Relaxed structures from a DFT study of a Si dangling bond (backed by two C and one N) near the interface of nitrided SiO2 on 4H-SiC(11-20)

They can include metastable forms and reference structures, such as a clean host or a free molecule. Learned potentials proposed many of the starting structures, and made any amorphous part.

A reaction's end (C68H6N12O61Si107), relaxed in r2SCAN:
254
Lattice="10.6618 0 0 0 10.0772 0 0.2082 1.0451 27.3764" pbc="T T T"
Si 2.631 0.186 0.597
C 2.72 2.149 0.577
Si 0.945 2.899 0.64
Si 8.012 0.417 0.724
Si 9.945 5.403 0.676
Si 6.195 7.834 0.707
C 6.299 9.708 0.698
Si 6.268 2.874 0.787
N 0.871 4.662 0.849
Si 4.589 5.311 0.789
Si 0.929 7.86 0.767
N 1 9.624 0.848
N 7.852 2.168 0.904
N 6.212 4.626 0.901
N 4.621 7.06 0.909
N 10.003 7.154 0.894
C 0.036 2.146 2.132
C 8.931 4.686 2.121
C 7.201 7.191 2.15
C 3.614 9.678 2.127
Si 0.071 0.257 2.168
Si 5.371 0.282 2.197
C 5.345 2.166 2.246
Si 3.579 2.764 2.21
Si 8.908 2.796 2.173
C 3.579 4.662 2.225
Si 1.815 5.292 2.2
Si 7.163 5.305 2.199
C 1.869 7.173 2.215
Si 3.641 7.774 2.208
Si 8.975 7.818 2.177
C 8.958 9.719 2.154
Si 2.714 0.238 3.71
Si 8.064 0.267 3.731
C 2.688 2.137 3.73
C 8.059 2.17 3.745
Si 0.913 2.771 3.721
C 0.93 4.664 3.745
Si 9.818 5.302 3.722
C 9.826 7.203 3.745
Si 6.293 7.818 3.73
C 0.933 9.706 3.737
C 6.281 9.71 3.725
Si 6.267 2.787 3.762
C 6.28 4.681 3.758
Si 4.49 5.294 3.764
C 4.512 7.195 3.766
Si 0.952 7.813 3.751
Si 0.054 0.259 5.279
Si 5.388 0.258 5.269
C 0.044 2.152 5.272
C 5.375 2.154 5.285
Si 3.594 2.77 5.275
Si 8.933 2.781 5.282
C 3.599 4.66 5.29
C 8.934 4.67 5.268
Si 1.821 5.292 5.282
Si 7.159 5.303 5.287
C 1.836 7.19 5.284
C 7.17 7.197 5.273
Si 3.614 7.816 5.289
Si 8.944 7.82 5.281
C 3.608 9.705 5.263
C 8.94 9.708 5.273
Si 8.048 0.262 6.812
C 2.709 2.152 6.818
C 8.041 2.156 6.817
Si 0.934 2.776 6.813
Si 6.264 2.78 6.819
C 0.935 4.665 6.818
C 6.268 4.669 6.822
Si 4.49 5.296 6.824
Si 9.825 5.3 6.81
C 4.498 7.192 6.827
C 9.83 7.194 6.815
Si 0.945 7.816 6.817
Si 6.274 7.819 6.81
C 0.941 9.705 6.823
C 6.271 9.707 6.809
Si 2.716 10.336 6.812
C 5.372 2.156 8.348
C 8.933 4.666 8.348
C 1.833 7.192 8.349
C 7.164 7.194 8.343
Si 8.941 7.817 8.349
Si 5.38 10.339 8.345
C 10.706 2.152 8.352
Si 3.597 2.778 8.36
Si 8.929 2.777 8.353
C 3.6 4.667 8.357
Si 1.824 5.297 8.354
Si 7.158 5.301 8.354
Si 3.608 7.818 8.362
C 3.603 9.707 8.356
C 8.938 9.705 8.351
Si 10.713 10.336 8.366
C 2.703 2.153 9.906
C 8.034 2.154 9.886
Si 0.925 2.772 9.896
Si 6.257 2.781 9.881
C 0.932 4.662 9.888
C 6.266 4.67 9.889
Si 4.492 5.299 9.891
Si 9.818 5.295 9.887
C 4.503 7.197 9.902
C 9.833 7.19 9.88
Si 0.949 7.814 9.886
Si 6.279 7.82 9.88
C 0.94 9.703 9.918
C 6.271 9.707 9.876
Si 2.716 10.334 9.906
Si 8.049 10.338 9.89
C 10.696 2.148 11.431
C 5.367 2.165 11.411
Si 3.58 2.782 11.449
Si 8.912 2.765 11.431
C 3.612 4.675 11.427
C 8.919 4.661 11.428
Si 1.827 5.287 11.419
Si 7.145 5.304 11.425
C 1.842 7.194 11.41
C 7.17 7.201 11.41
Si 3.623 7.817 11.448
Si 8.958 7.819 11.415
C 8.934 9.708 11.431
Si 5.389 10.341 11.409
C 3.602 9.713 11.454
Si 10.71 10.327 11.472
Si 9.843 5.307 12.937
C 9.88 7.193 12.945
C 8.007 2.145 12.98
C 2.653 2.159 13.035
Si 0.874 2.739 13.006
Si 6.241 2.784 12.961
C 0.926 4.643 12.962
C 6.259 4.676 13.002
Si 4.475 5.307 12.988
C 4.545 7.189 13.017
Si 0.986 7.811 12.967
Si 6.311 7.814 12.97
C 6.287 9.71 12.951
Si 8.064 10.318 12.995
Si 2.695 10.35 13.007
C 0.938 9.7 13.08
N 5.22 2.152 14.249
N 2.001 7.12 14.23
N 10.54 2.031 14.319
N 3.485 4.64 14.302
N 7.314 7.153 14.27
N 8.997 9.601 14.345
Si 1.873 5.385 14.397
Si 7.247 5.391 14.44
Si 8.928 7.836 14.428
Si 5.338 10.465 14.372
Si 8.952 2.795 14.474
Si 3.636 2.888 14.457
C 9 4.693 14.513
Si 3.576 7.828 14.489
C 3.641 9.695 14.485
Si 10.582 10.358 14.575
H 3.132 10.054 15.391
H 8.189 2.33 15.623
O 6.313 10.098 15.6
O 0.912 5.164 15.716
O 9.64 7.123 15.734
O 6.507 4.889 15.787
Si 9.973 5.51 15.894
O 4.136 7.292 15.922
O 3.129 2.542 15.986
O 0.448 9.942 16.085
O 4.203 4.68 17.093
Si 5.789 5.013 17.205
Si 6.333 9.945 17.178
H 8.134 1.822 17.435
Si 3.336 3.356 17.387
O 9.527 5.071 17.391
Si 4.636 7.518 17.44
O 9.084 1.714 17.544
O 5.071 9.063 17.633
O 7.701 9.261 17.618
O 5.897 6.535 17.722
Si 0.585 9.938 17.717
O 6.329 1.349 17.8
O 1.927 3.692 18.074
O 6.423 3.932 18.226
O 1.929 9.14 18.161
O 0.839 1.35 18.26
H 9.295 2.234 18.328
O 4.177 2.516 18.504
O 3.515 7.196 18.557
O 10.072 9.206 18.574
Si 5.776 2.535 18.729
Si 1.08 2.711 19.041
Si 9.878 4.984 18.963
Si 8.518 9.286 19.006
O 10.321 3.458 19.342
O 0.456 5.963 19.332
Si 2.743 8.386 19.337
O 7.939 7.996 19.799
O 8.629 5.44 19.901
O 8.223 10.563 19.974
O 3.861 9.313 20.053
O 6.26 2.303 20.235
O 1.902 2.412 20.382
O 1.806 7.814 20.529
Si 0.674 6.702 20.763
Si 8.447 6.822 20.765
Si 7.156 1.171 20.982
O 9.918 7.325 21.247
O 6.1 10.1 21.441
Si 4.509 9.754 21.463
O 3.749 1.041 21.846
Si 2.4 1.907 21.809
O 1.039 5.622 21.918
O 7.46 6.592 22.017
O 7.996 1.936 22.141
O 1.191 1.051 22.486
O 4.262 8.564 22.529
O 9.645 4.085 22.635
O 2.743 3.19 22.726
O 6.968 4.204 22.947
Si 8.286 3.258 23.044
Si 10.811 5.108 23.176
Si 6.823 5.787 23.287
O 5.29 6.307 23.547
Si 4.922 7.881 23.834
O 10.157 6.34 23.963
O 6.374 8.538 24.044
Si 1.028 10.863 24.076
Si 2.31 3.397 24.261
O 1.143 4.495 24.282
O 10.136 10.734 24.428
O 1.912 9.594 24.506
O 8.562 2.787 24.576
O 7.672 5.979 24.664
O 1.662 2.048 24.873
O 8.872 8.254 25.026
O 7.559 10.521 25.005
O 3.588 3.789 25.134
Si 9.082 6.654 25.107
O 4 8.227 25.133
Si 8.89 1.333 25.192
Si 7.419 8.933 25.184
Si 2.845 9.184 25.763
O 9.528 6.135 26.575
O 6.9 8.409 26.617
O 3.39 10.5 26.613
Si 4.044 4.022 26.654
O 9.166 1.32 26.777
O 5.595 3.496 26.838
H 0.413 3.628 26.781
O 1.875 8.385 26.785
O 4.111 5.65 26.86
H 5.968 11.1 27.183

A reaction's end (C68H6N12O61Si107), relaxed in r2SCAN:
254
Lattice="10.6618 0 0 0 10.0772 0 0.2082 1.0451 27.3764" pbc="T T T"
Si 2.633 0.177 0.595
C 2.722 2.138 0.557
Si 0.946 2.888 0.631
Si 8.014 0.406 0.728
Si 9.949 5.393 0.679
Si 6.195 7.822 0.708
C 6.3 9.696 0.7
Si 6.266 2.86 0.778
N 0.874 4.651 0.849
Si 4.585 5.293 0.773
Si 0.932 7.849 0.768
N 1.003 9.612 0.848
N 7.851 2.157 0.905
N 6.21 4.613 0.894
N 4.621 7.045 0.903
N 10.007 7.144 0.897
C 0.039 2.135 2.128
C 8.932 4.675 2.121
C 3.616 9.666 2.125
Si 0.072 0.246 2.168
Si 5.373 0.271 2.197
C 5.345 2.154 2.241
Si 3.58 2.752 2.198
Si 8.909 2.784 2.172
C 3.58 4.649 2.216
Si 1.817 5.28 2.2
Si 7.162 5.292 2.194
C 1.871 7.161 2.217
C 7.202 7.179 2.15
Si 3.643 7.76 2.205
Si 8.977 7.806 2.179
C 8.959 9.707 2.158
Si 2.717 0.226 3.708
Si 8.066 0.256 3.734
C 2.691 2.126 3.723
C 8.061 2.159 3.747
Si 0.916 2.76 3.718
C 0.932 4.652 3.745
Si 9.819 5.29 3.724
C 9.827 7.191 3.748
Si 6.295 7.806 3.73
C 0.935 9.694 3.738
C 6.283 9.698 3.727
Si 6.268 2.775 3.759
C 6.282 4.668 3.756
Si 4.491 5.282 3.759
C 4.514 7.183 3.764
Si 0.954 7.801 3.752
Si 0.057 0.247 5.28
Si 5.391 0.247 5.271
C 0.047 2.141 5.272
C 5.378 2.142 5.284
Si 3.597 2.758 5.271
Si 8.936 2.769 5.287
C 3.601 4.649 5.287
C 8.936 4.659 5.271
Si 1.823 5.281 5.282
Si 7.161 5.291 5.288
C 1.838 7.178 5.286
C 7.172 7.185 5.274
Si 3.617 7.804 5.288
Si 8.946 7.808 5.284
C 3.611 9.693 5.263
C 8.942 9.697 5.277
C 2.713 2.141 6.816
C 8.045 2.145 6.827
Si 0.937 2.764 6.813
Si 6.267 2.769 6.819
C 0.938 4.653 6.821
C 6.271 4.658 6.825
Si 4.493 5.285 6.823
Si 9.827 5.288 6.815
C 4.5 7.181 6.827
C 9.833 7.182 6.82
Si 0.947 7.804 6.82
Si 6.277 7.807 6.812
C 0.944 9.693 6.825
C 6.274 9.695 6.812
Si 2.719 10.324 6.813
Si 8.052 10.328 6.818
C 5.377 2.145 8.348
C 7.168 7.183 8.346
Si 5.385 10.328 8.35
C 10.711 2.141 8.353
Si 3.601 2.766 8.36
Si 8.934 2.766 8.367
C 3.603 4.655 8.36
C 8.936 4.655 8.356
Si 1.827 5.285 8.357
Si 7.161 5.291 8.36
C 1.836 7.18 8.352
Si 3.612 7.806 8.363
Si 8.944 7.806 8.355
C 3.607 9.696 8.358
C 8.941 9.695 8.359
Si 10.717 10.324 8.369
C 2.708 2.142 9.907
C 8.039 2.143 9.91
Si 0.928 2.761 9.897
Si 6.264 2.772 9.88
C 0.935 4.65 9.893
C 6.271 4.66 9.899
Si 4.496 5.288 9.895
Si 9.82 5.282 9.897
C 4.508 7.185 9.902
C 9.836 7.179 9.888
Si 0.954 7.802 9.889
Si 6.284 7.808 9.883
C 0.944 9.691 9.921
C 6.276 9.695 9.884
Si 2.721 10.323 9.908
Si 8.053 10.326 9.9
C 10.695 2.135 11.43
C 5.384 2.157 11.404
Si 3.591 2.769 11.448
C 8.92 4.648 11.445
C 3.618 4.662 11.432
Si 1.832 5.276 11.424
Si 7.147 5.294 11.442
C 1.849 7.183 11.412
C 7.175 7.19 11.414
Si 3.63 7.806 11.447
Si 8.962 7.808 11.424
C 8.934 9.701 11.444
Si 5.398 10.332 11.419
Si 8.914 2.753 11.464
C 3.611 9.703 11.457
Si 10.713 10.315 11.474
C 2.645 2.146 13.021
Si 0.883 2.73 12.99
Si 6.242 2.776 12.965
C 0.928 4.633 12.967
C 6.263 4.668 13.034
Si 4.479 5.295 12.997
Si 9.844 5.295 12.95
C 4.552 7.177 13.012
C 9.889 7.179 12.954
Si 0.994 7.796 12.969
Si 6.319 7.806 12.973
C 6.292 9.698 12.97
Si 2.699 10.338 13.005
Si 8.068 10.305 13.021
C 8.016 2.135 13.065
C 0.945 9.683 13.078
N 5.162 2.122 14.163
N 2.01 7.108 14.235
N 10.577 2.021 14.307
N 3.483 4.626 14.306
N 7.329 7.156 14.267
Si 3.612 2.873 14.445
Si 1.877 5.375 14.403
Si 8.94 7.829 14.434
N 9.01 9.585 14.35
Si 5.33 10.462 14.379
Si 9.01 2.788 14.532
C 9.004 4.681 14.538
Si 7.246 5.402 14.479
Si 3.588 7.816 14.481
C 3.639 9.68 14.487
Si 10.594 10.344 14.566
H 3.128 10.032 15.393
O 6.291 10.24 15.649
O 0.919 5.159 15.727
O 9.645 7.12 15.749
O 6.523 5.045 15.875
Si 9.982 5.511 15.907
O 4.187 7.283 15.896
O 8.42 2.234 15.958
O 3.155 2.522 15.993
O 0.443 9.916 16.083
H 5.638 2.711 16.166
H 6.344 2.734 16.354
H 8.725 2.689 16.751
O 4.174 4.673 17.127
Si 6.363 10.003 17.218
Si 5.753 5.046 17.28
Si 3.341 3.321 17.415
O 9.535 5.033 17.396
Si 4.598 7.566 17.433
O 5.096 9.087 17.605
O 7.75 9.299 17.591
Si 0.512 9.999 17.718
O 5.79 6.553 17.853
O 6.387 1.28 18.059
O 0.353 1.477 18.111
O 1.899 3.583 18.071
O 6.413 3.987 18.314
O 1.937 9.486 18.29
O 3.346 7.337 18.43
O 4.207 2.517 18.537
O 10.06 9.171 18.571
Si 5.806 2.564 18.812
Si 0.937 2.677 19.008
Si 9.867 5.044 18.984
Si 8.505 9.299 19.018
O 0.422 6.072 19.3
Si 2.722 8.521 19.334
O 10.317 3.561 19.442
O 7.875 8.045 19.82
O 8.606 5.512 19.892
O 8.26 10.609 19.959
O 3.953 9.281 20.052
O 1.795 2.157 20.269
O 6.287 2.392 20.335
O 1.767 7.93 20.504
Si 0.649 6.801 20.738
Si 8.42 6.875 20.775
Si 7.199 1.215 20.99
O 9.889 7.405 21.239
Si 4.558 9.764 21.466
O 6.139 10.143 21.454
Si 2.342 1.827 21.74
O 3.73 1.023 21.814
O 1.028 5.709 21.88
O 7.457 6.616 22.036
O 8.068 1.941 22.157
O 1.167 0.972 22.468
O 4.301 8.578 22.535
O 2.653 3.158 22.616
O 9.685 4.11 22.643
O 7.007 4.21 22.953
Si 8.333 3.272 23.052
Si 0.183 5.155 23.153
Si 6.838 5.789 23.299
O 5.303 6.303 23.563
Si 4.942 7.882 23.841
O 10.18 6.364 23.966
O 6.394 8.536 24.053
Si 1.024 10.844 24.066
Si 2.322 3.392 24.183
O 1.216 4.551 24.23
O 10.139 10.716 24.443
O 1.918 9.591 24.517
O 8.601 2.796 24.586
O 7.691 5.985 24.672
O 1.649 2.064 24.812
O 8.888 8.262 25.042
O 7.564 10.529 25.015
O 3.607 3.746 25.08
Si 9.1 6.662 25.111
O 4.012 8.225 25.136
Si 8.901 1.335 25.199
Si 7.434 8.939 25.194
Si 2.853 9.177 25.767
Si 4.044 3.998 26.613
O 9.541 6.129 26.575
O 6.908 8.404 26.62
O 3.394 10.496 26.611
O 9.174 1.313 26.786
O 5.597 3.48 26.825
H 0.41 3.624 26.773
O 4.112 5.626 26.839
O 1.886 8.375 26.79
H 5.971 11.088 27.185

A reaction's end (C68H6N12O61Si107), relaxed in r2SCAN:
254
Lattice="10.6618 0 0 0 10.0772 0 0.2082 1.0451 27.3764" pbc="T T T"
Si 2.64 0.175 0.598
C 2.73 2.135 0.561
Si 0.954 2.884 0.634
Si 8.022 0.404 0.727
Si 9.955 5.389 0.683
Si 6.202 7.819 0.71
C 6.309 9.692 0.7
Si 6.274 2.857 0.78
N 0.881 4.647 0.849
Si 4.595 5.29 0.775
Si 0.94 7.846 0.771
N 1.01 9.609 0.849
N 7.86 2.154 0.907
N 6.219 4.609 0.895
N 4.629 7.042 0.905
N 10.015 7.14 0.898
C 0.048 2.131 2.13
C 8.941 4.67 2.124
C 7.211 7.174 2.149
C 3.625 9.662 2.125
Si 0.082 0.242 2.17
Si 5.383 0.267 2.198
C 5.355 2.15 2.243
Si 3.59 2.748 2.201
Si 8.918 2.78 2.175
C 3.59 4.645 2.217
Si 1.826 5.276 2.2
Si 7.171 5.287 2.196
C 1.881 7.157 2.217
Si 3.652 7.756 2.206
Si 8.986 7.802 2.18
C 8.969 9.704 2.156
Si 2.727 0.222 3.709
Si 8.077 0.251 3.734
C 2.702 2.121 3.724
C 8.072 2.154 3.75
Si 0.926 2.755 3.719
C 0.943 4.648 3.745
Si 9.829 5.286 3.726
C 9.838 7.187 3.747
Si 6.306 7.801 3.731
C 0.946 9.69 3.737
C 6.294 9.694 3.726
Si 6.279 2.77 3.761
C 6.292 4.664 3.757
Si 4.502 5.277 3.759
C 4.525 7.178 3.763
Si 0.965 7.797 3.752
Si 0.069 0.242 5.28
Si 5.403 0.242 5.271
C 0.059 2.136 5.271
C 5.391 2.137 5.287
Si 3.609 2.753 5.273
Si 8.948 2.764 5.29
C 3.613 4.643 5.287
C 8.948 4.654 5.273
Si 1.835 5.275 5.282
Si 7.173 5.286 5.288
C 1.85 7.173 5.284
C 7.184 7.18 5.273
Si 3.629 7.799 5.288
Si 8.958 7.803 5.284
C 3.623 9.688 5.261
C 8.954 9.692 5.276
C 2.727 2.135 6.817
C 8.059 2.14 6.831
Si 0.95 2.759 6.812
Si 6.282 2.763 6.823
C 0.951 4.647 6.82
C 6.284 4.652 6.824
Si 4.507 5.279 6.823
Si 9.84 5.282 6.816
C 4.514 7.175 6.825
C 9.846 7.177 6.819
Si 0.96 7.799 6.818
Si 6.29 7.801 6.811
C 0.957 9.687 6.822
C 6.288 9.689 6.81
Si 2.732 10.318 6.811
Si 8.065 10.322 6.818
C 0.064 2.134 8.349
C 1.851 7.174 8.348
C 7.182 7.176 8.343
Si 5.4 10.321 8.347
C 5.394 2.139 8.355
Si 3.618 2.76 8.361
Si 8.949 2.759 8.374
C 3.618 4.649 8.359
C 8.95 4.648 8.358
Si 1.841 5.279 8.355
Si 7.176 5.283 8.358
Si 3.626 7.8 8.361
Si 8.959 7.8 8.354
C 3.622 9.689 8.353
C 8.955 9.689 8.357
Si 0.07 10.318 8.366
C 2.727 2.135 9.906
C 8.06 2.139 9.923
Si 0.945 2.754 9.89
Si 6.285 2.764 9.888
C 0.951 4.643 9.89
C 6.286 4.652 9.896
Si 4.511 5.281 9.893
Si 9.835 5.274 9.901
C 4.523 7.177 9.899
C 9.851 7.172 9.885
Si 0.968 7.794 9.884
Si 6.3 7.801 9.879
C 0.96 9.683 9.914
C 6.293 9.689 9.876
Si 2.736 10.316 9.901
Si 8.071 10.323 9.901
C 5.399 2.146 11.421
C 10.725 2.128 11.415
Si 3.609 2.765 11.448
C 8.937 4.642 11.448
C 3.631 4.655 11.431
Si 1.842 5.265 11.424
Si 7.167 5.287 11.433
C 1.865 7.17 11.404
C 7.191 7.184 11.409
Si 3.644 7.795 11.442
Si 8.979 7.804 11.421
C 3.628 9.693 11.446
C 8.952 9.696 11.442
Si 5.414 10.322 11.406
Si 8.941 2.745 11.494
Si 10.731 10.31 11.467
C 9.903 7.176 12.948
C 6.31 9.697 12.949
C 2.691 2.138 13.025
Si 0.902 2.711 12.985
Si 6.292 2.772 12.953
C 0.938 4.62 12.969
C 6.279 4.662 13.015
Si 4.493 5.286 12.993
Si 9.848 5.285 12.964
C 4.568 7.17 13.014
Si 1.008 7.783 12.957
Si 6.335 7.803 12.966
Si 2.712 10.328 12.987
Si 8.095 10.323 13.019
C 8.063 2.14 13.099
C 0.967 9.664 13.06
N 10.605 1.974 14.244
N 2.02 7.096 14.226
N 5.252 2.139 14.275
N 3.498 4.619 14.31
N 7.342 7.164 14.264
Si 1.88 5.364 14.404
Si 8.958 7.837 14.426
N 9.027 9.594 14.352
Si 5.338 10.414 14.357
Si 3.638 2.871 14.461
Si 7.255 5.41 14.456
Si 3.59 7.805 14.475
C 3.643 9.672 14.469
Si 10.627 10.339 14.543
C 9.002 4.711 14.555
Si 9.045 2.799 14.744
H 6.472 2.445 15.321
H 3.138 10.036 15.374
O 6.276 10.064 15.613
O 7.421 2.516 15.673
O 0.921 5.164 15.731
O 9.676 7.156 15.742
O 6.394 5.047 15.785
Si 9.983 5.54 15.912
O 4.161 7.291 15.913
O 3.162 2.506 15.999
O 0.454 9.912 16.078
H 9.489 2.645 16.173
H 7.45 2.785 16.6
O 4.105 4.68 17.127
Si 5.685 5.052 17.211
Si 6.318 9.95 17.194
Si 3.278 3.323 17.413
O 9.512 5.137 17.412
Si 4.563 7.546 17.454
O 7.717 9.313 17.608
O 5.064 9.063 17.655
Si 0.506 9.97 17.711
O 6.276 1.333 17.845
O 5.764 6.527 17.846
O 1.831 3.571 18.047
O 6.389 3.906 18.12
O 0.345 1.427 18.16
O 1.926 9.442 18.288
O 3.331 7.3 18.467
O 4.143 2.542 18.559
O 10.042 9.137 18.551
Si 5.747 2.545 18.742
Si 0.883 2.672 19.009
Si 9.842 5.054 18.986
Si 8.499 9.292 19.016
O 0.417 6.047 19.34
O 10.256 3.553 19.418
Si 2.702 8.499 19.354
O 7.867 8.055 19.839
O 8.581 5.517 19.904
O 8.239 10.624 19.919
O 3.93 9.273 20.061
O 6.286 2.378 20.236
O 1.759 2.212 20.284
O 1.751 7.924 20.532
Si 0.639 6.788 20.767
Si 8.408 6.877 20.79
Si 7.187 1.229 20.956
O 9.878 7.396 21.26
O 6.122 10.168 21.429
Si 4.54 9.783 21.462
Si 2.326 1.852 21.738
O 3.721 1.053 21.781
O 1.031 5.709 21.915
O 7.441 6.628 22.048
O 8.038 1.971 22.119
O 1.169 0.975 22.469
O 4.296 8.61 22.547
O 2.646 3.168 22.63
O 9.674 4.114 22.641
Si 8.317 3.281 23.043
O 6.992 4.222 22.953
Si 10.834 5.148 23.174
Si 6.824 5.799 23.309
O 5.288 6.315 23.562
Si 4.938 7.896 23.843
O 10.166 6.357 23.981
O 6.396 8.539 24.049
Si 1.024 10.841 24.067
Si 2.315 3.389 24.199
O 1.194 4.534 24.255
O 10.135 10.719 24.433
O 1.913 9.585 24.517
O 8.586 2.789 24.569
O 7.676 5.989 24.683
O 1.653 2.053 24.821
O 8.886 8.261 25.046
O 7.561 10.528 25.014
O 3.604 3.748 25.087
Si 9.089 6.66 25.124
O 4.013 8.231 25.14
Si 8.898 1.334 25.194
Si 7.432 8.939 25.195
Si 2.852 9.179 25.769
Si 4.05 3.996 26.618
O 9.533 6.125 26.585
O 6.905 8.401 26.618
O 3.397 10.498 26.61
O 9.177 1.318 26.779
O 5.603 3.478 26.826
H 0.418 3.618 26.777
O 4.12 5.625 26.841
O 1.89 8.372 26.791
H 5.979 11.085 27.186
